Relaxed surfaces of Ti5Li11O16 (P-1)

Miller indices refer to the conventional cell with roughly a = 5.1 Å, b = 5.1 Å, c = 11.8 Å, alpha = 106.8°, beta = 90.0°, gamma = 99.6°. A slab's termination, or an adsorbate's site, needn't be the most stable one. Unless it was free, the lattice is the bulk crystal's, which may come from another functional.

A (1-24) slab with H added as an adsorbate (1 H, 44 Li, 64 O and 20 Ti atoms, net moment 3 μB), relaxed in r2SCAN with the first 32 atoms held:
129
Lattice="10.492 0 0 1.625 12.911 0 0 0 21.1594" pbc="T T F"
O 3.447 2.656 5.92
O 3.065 6.909 5.906
O 6.699 7.45 5.894
Li 2.588 8.853 5.861
O 10.251 2.14 6.014
O 7.624 3.852 5.975
O 8.619 10.108 6.026
O 1.842 10.781 6.021
O 5.967 11.949 5.968
Li 8.22 1.948 6.086
Li 5.574 3.308 6.132
Li 9.686 4.098 6.13
Li 3.286 4.873 6.109
Li 8.577 8.129 6.092
Li 6.493 9.963 6.102
Li 8.017 12.144 6.132
Li 10.468 0.171 6.213
O 2.002 0.522 6.244
Li 1.115 6.723 6.168
O 11.132 8.729 6.218
Li 3.984 11.377 6.153
Ti 3.948 0.767 6.301
O 5.855 1.322 6.289
Ti 1.524 2.435 6.321
O 1.316 4.396 6.319
O 5.279 5.324 6.263
Ti 7.197 5.565 6.311
O 9.115 6.169 6.295
Ti 4.796 7.244 6.31
O 4.489 9.227 6.261
Ti 10.38 10.451 6.323
O 10.174 12.436 6.284
O 4.086 0.862 8.147
O 4.844 7.394 8.147
Li 2.031 10.89 8.137
Ti 6.067 1.349 8.158
O 7.997 1.617 8.157
O 1.559 2.565 8.163
Ti 1.238 4.581 8.21
O 7.35 5.678 8.157
Ti 9.316 6.163 8.154
O 11.243 6.44 8.16
Li 6.86 7.779 8.215
Ti 4.58 9.456 8.157
O 6.378 9.745 8.214
Li 8.341 10.132 8.229
O 10.395 10.629 8.163
O 8.148 12.334 8.245
Ti 10.082 12.621 8.163
Li 1.912 0.335 8.268
Li 10.026 2.155 8.281
Li 3.619 2.885 8.252
Li 7.729 3.683 8.321
O 9.773 4.259 8.279
Li 5.192 5.236 8.315
Li 11.012 8.533 8.291
O 2.507 8.942 8.285
O 4.048 11.26 8.314
Li 6.121 11.757 8.302
O 10.348 0.075 8.35
O 5.672 3.201 8.368
O 3.126 4.926 8.397
Li 2.845 6.979 8.378
O 8.851 8.046 8.354
O 4.313 9.388 10.148
Li 3.92 0.868 10.245
O 5.978 1.357 10.18
O 1.311 4.47 10.197
O 9.267 6.214 10.205
Li 6.489 9.702 10.204
Li 10.447 10.506 10.221
O 10.157 12.565 10.173
O 1.876 0.285 10.269
Li 8.042 1.662 10.303
Li 1.62 2.407 10.278
Li 9.752 4.213 10.294
O 5.124 5.133 10.31
Li 7.208 5.755 10.334
Ti 8.995 8.089 10.301
Li 8.114 12.24 10.253
Ti 12.036 12.895 10.342
O 10.104 1.988 10.404
O 3.653 2.937 10.389
Ti 5.604 3.215 10.398
O 7.565 3.694 10.418
Ti 3.201 4.81 10.374
O 10.766 8.529 10.374
Li 2.23 8.975 10.371
O 8.459 10.098 10.397
O 2.015 11.022 10.399
Ti 3.957 11.282 10.394
O 5.914 11.759 10.397
Li 11.275 6.552 10.47
O 2.823 6.848 10.48
Li 4.855 7.383 10.483
O 6.925 7.754 10.469
O 10.337 0.135 12.247
O 8.617 8.188 12.204
Ti 8.445 10.217 12.245
O 4.158 11.298 12.239
Ti 10.136 2.119 12.252
O 5.789 3.214 12.264
Ti 7.699 3.767 12.273
O 9.633 4.01 12.315
O 3.157 4.965 12.289
Ti 2.803 6.847 12.316
Ti 6.068 11.883 12.251
O 7.998 12.138 12.256
Li 1.982 0.459 12.419
Li 6.042 1.234 12.413
Li 1.13 4.519 12.423
Li 5.231 5.314 12.442
Li 9.349 6.076 12.414
Li 10.877 8.497 12.43
Li 1.639 10.913 12.407
Li 9.954 12.635 12.423
Li 3.423 2.632 12.484
Li 4.594 9.277 12.5
O 4.028 0.695 12.583
O 8.201 1.875 12.642
O 1.397 2.41 12.568
O 7.3 5.487 12.618
O 0.969 6.571 12.566
O 4.616 7.291 12.59
Li 6.711 7.421 12.577
O 2.363 8.938 12.679
O 10.175 10.487 12.67
O 6.57 10.068 12.772
H 2.444 9.041 13.633

A (1-24) slab with H added as an adsorbate (1 H, 44 Li, 64 O and 20 Ti atoms, net moment 3 μB), relaxed in r2SCAN with the first 32 atoms held:
129
Lattice="10.492 0 0 1.625 12.911 0 0 0 21.1594" pbc="T T F"
O 3.447 2.656 5.92
O 3.065 6.909 5.906
O 6.699 7.45 5.894
Li 2.588 8.853 5.861
O 10.251 2.14 6.014
O 7.624 3.852 5.975
O 8.619 10.108 6.026
O 1.842 10.781 6.021
O 5.967 11.949 5.968
Li 8.22 1.948 6.086
Li 5.574 3.308 6.132
Li 9.686 4.098 6.13
Li 3.286 4.873 6.109
Li 8.577 8.129 6.092
Li 6.493 9.963 6.102
Li 8.017 12.144 6.132
Li 10.468 0.171 6.213
O 2.002 0.522 6.244
Li 1.115 6.723 6.168
O 11.132 8.729 6.218
Li 3.984 11.377 6.153
Ti 3.948 0.767 6.301
O 5.855 1.322 6.289
Ti 1.524 2.435 6.321
O 1.316 4.396 6.319
O 5.279 5.324 6.263
Ti 7.197 5.565 6.311
O 9.115 6.169 6.295
Ti 4.796 7.244 6.31
O 4.489 9.227 6.261
Ti 10.38 10.451 6.323
O 10.174 12.436 6.284
O 4.085 0.861 8.147
Ti 9.32 6.134 8.149
Li 2.03 10.888 8.144
Ti 6.067 1.342 8.16
O 7.994 1.616 8.16
O 1.562 2.57 8.168
Ti 1.285 4.579 8.212
O 7.35 5.675 8.156
O 11.249 6.442 8.174
O 4.849 7.393 8.15
Li 6.871 7.784 8.198
Ti 4.586 9.464 8.155
O 6.386 9.751 8.2
Li 8.343 10.138 8.223
O 10.397 10.629 8.163
O 8.148 12.335 8.246
Ti 10.092 12.622 8.165
Li 1.91 0.337 8.269
Li 10.026 2.162 8.29
Li 3.615 2.896 8.275
Li 7.723 3.678 8.324
O 9.77 4.259 8.277
Li 5.161 5.222 8.316
O 8.853 8.041 8.345
Li 11.018 8.543 8.278
O 2.509 8.943 8.274
O 4.051 11.266 8.309
Li 6.128 11.759 8.296
O 10.348 0.077 8.351
O 5.661 3.201 8.374
O 3.12 4.929 8.397
Li 2.855 6.982 8.371
O 4.353 9.397 10.13
Li 3.918 0.863 10.243
O 5.97 1.356 10.181
O 1.301 4.502 10.22
O 9.274 6.206 10.205
Li 11.284 6.571 10.243
Li 6.484 9.697 10.196
Li 10.467 10.499 10.237
O 10.163 12.559 10.177
O 1.881 0.285 10.268
Li 8.037 1.658 10.303
Li 1.629 2.407 10.284
Li 9.755 4.204 10.285
O 5.114 5.143 10.323
Li 7.193 5.738 10.301
Ti 8.991 8.089 10.273
Li 8.117 12.236 10.251
O 10.106 1.99 10.401
O 3.644 2.946 10.409
Ti 5.57 3.211 10.39
O 7.554 3.688 10.41
Li 4.906 7.374 10.366
O 6.94 7.747 10.439
O 10.768 8.503 10.364
Li 2.25 8.95 10.43
O 8.463 10.093 10.39
O 2.029 11.02 10.389
Ti 3.965 11.28 10.381
O 5.92 11.762 10.399
Ti 12.042 12.885 10.355
Ti 3.183 4.857 10.478
O 2.818 6.868 10.478
O 10.347 0.146 12.247
Ti 10.131 2.12 12.244
O 8.599 8.173 12.187
Ti 8.449 10.212 12.237
O 4.152 11.296 12.237
O 5.779 3.213 12.266
Ti 7.684 3.751 12.255
O 9.622 4.009 12.309
O 3.128 5.019 12.311
Li 9.205 6.064 12.303
Ti 2.937 7.099 12.32
Ti 6.071 11.875 12.252
O 8.009 12.126 12.253
Li 1.979 0.453 12.419
Li 6.06 1.226 12.406
Li 1.139 4.458 12.374
Li 5.254 5.289 12.424
Li 10.928 8.577 12.391
Li 9.987 12.594 12.412
Li 3.439 2.607 12.489
O 4.706 7.303 12.542
Li 6.733 7.434 12.529
O 2.407 8.818 12.466
Li 4.537 9.333 12.541
Li 1.794 10.762 12.453
O 4.033 0.685 12.596
O 8.194 1.869 12.625
O 1.396 2.42 12.56
O 7.295 5.484 12.597
O 10.189 10.452 12.649
O 0.865 6.545 12.829
O 6.575 10.067 12.777
H 11.22 6.49 13.781

A (1-24) slab (44 Li, 64 O and 20 Ti atoms, net moment 4 μB), relaxed in r2SCAN with the first 32 atoms held:
128
Lattice="10.492 0 0 1.625 12.911 0 0 0 21.1594" pbc="T T F"
O 3.447 2.656 5.92
O 3.065 6.909 5.906
O 6.699 7.45 5.894
Li 2.588 8.853 5.861
O 10.251 2.14 6.014
O 7.624 3.852 5.975
O 8.619 10.108 6.026
O 1.842 10.781 6.021
O 5.967 11.949 5.968
Li 8.22 1.948 6.086
Li 5.574 3.308 6.132
Li 9.686 4.098 6.13
Li 3.286 4.873 6.109
Li 8.577 8.129 6.092
Li 6.493 9.963 6.102
Li 8.017 12.144 6.132
Li 10.468 0.171 6.213
O 2.002 0.522 6.244
Li 1.115 6.723 6.168
O 11.132 8.729 6.218
Li 3.984 11.377 6.153
Ti 3.948 0.767 6.301
O 5.855 1.322 6.289
Ti 1.524 2.435 6.321
O 1.316 4.396 6.319
O 5.279 5.324 6.263
Ti 7.197 5.565 6.311
O 9.115 6.169 6.295
Ti 4.796 7.244 6.31
O 4.489 9.227 6.261
Ti 10.38 10.451 6.323
O 10.174 12.436 6.284
O 4.085 0.86 8.148
O 4.853 7.395 8.147
Li 2.028 10.885 8.141
Ti 6.068 1.344 8.159
O 7.997 1.617 8.159
O 1.561 2.567 8.166
Ti 1.268 4.583 8.213
O 7.35 5.674 8.155
Ti 9.325 6.146 8.15
O 11.248 6.44 8.165
Li 6.867 7.787 8.172
Ti 4.58 9.462 8.154
O 6.381 9.754 8.199
Li 8.338 10.144 8.217
O 10.395 10.632 8.162
O 8.148 12.335 8.245
Ti 10.09 12.622 8.164
Li 1.908 0.331 8.273
Li 10.029 2.16 8.29
Li 3.617 2.891 8.267
Li 7.729 3.681 8.323
O 9.774 4.261 8.282
Li 5.18 5.223 8.314
O 8.842 8.043 8.335
Li 11.019 8.536 8.283
O 2.507 8.941 8.275
O 4.044 11.262 8.317
Li 6.119 11.76 8.299
O 10.349 0.073 8.356
O 5.668 3.199 8.375
O 3.126 4.921 8.395
Li 2.853 6.981 8.382
O 4.342 9.39 10.132
Li 3.912 0.86 10.242
O 5.979 1.354 10.183
O 1.313 4.486 10.216
O 9.267 6.219 10.206
Li 6.48 9.71 10.179
Li 10.448 10.511 10.22
O 10.159 12.562 10.177
O 1.876 0.273 10.279
Li 8.043 1.662 10.298
Li 1.63 2.402 10.278
Li 9.762 4.223 10.293
O 5.13 5.132 10.32
Li 7.2 5.742 10.3
Ti 8.986 8.096 10.267
O 10.746 8.535 10.332
Li 8.113 12.245 10.251
O 10.106 1.987 10.405
O 3.656 2.939 10.406
Ti 5.583 3.208 10.396
O 7.57 3.69 10.413
Ti 3.197 4.85 10.429
Li 11.289 6.583 10.432
O 2.879 6.849 10.445
Li 4.894 7.388 10.382
O 6.921 7.755 10.425
Li 2.212 8.939 10.433
O 8.443 10.105 10.386
O 2.018 11.013 10.406
Ti 3.952 11.261 10.396
O 5.908 11.761 10.405
Ti 12.04 12.883 10.357
Ti 10.133 2.116 12.247
O 8.616 8.192 12.188
Ti 8.435 10.219 12.231
O 10.341 0.147 12.254
O 5.797 3.22 12.269
Ti 7.703 3.767 12.257
O 9.648 4.026 12.317
O 3.124 5.011 12.299
Ti 2.925 7.018 12.299
O 4.154 11.26 12.252
Ti 6.063 11.884 12.254
O 7.993 12.137 12.256
Li 1.965 0.448 12.426
Li 6.059 1.233 12.412
Li 1.187 4.384 12.385
Li 5.265 5.294 12.424
Li 9.225 6.111 12.364
Li 10.777 8.603 12.412
Li 9.977 12.596 12.414
Li 3.436 2.601 12.484
O 2.258 8.74 12.472
Li 1.695 10.759 12.461
O 4.018 0.688 12.592
O 8.206 1.886 12.634
O 1.405 2.411 12.558
O 7.305 5.499 12.592
O 0.981 6.694 12.595
O 4.707 7.329 12.555
Li 6.749 7.425 12.553
Li 4.705 9.323 12.596
O 10.173 10.489 12.64
O 6.573 10.066 12.788
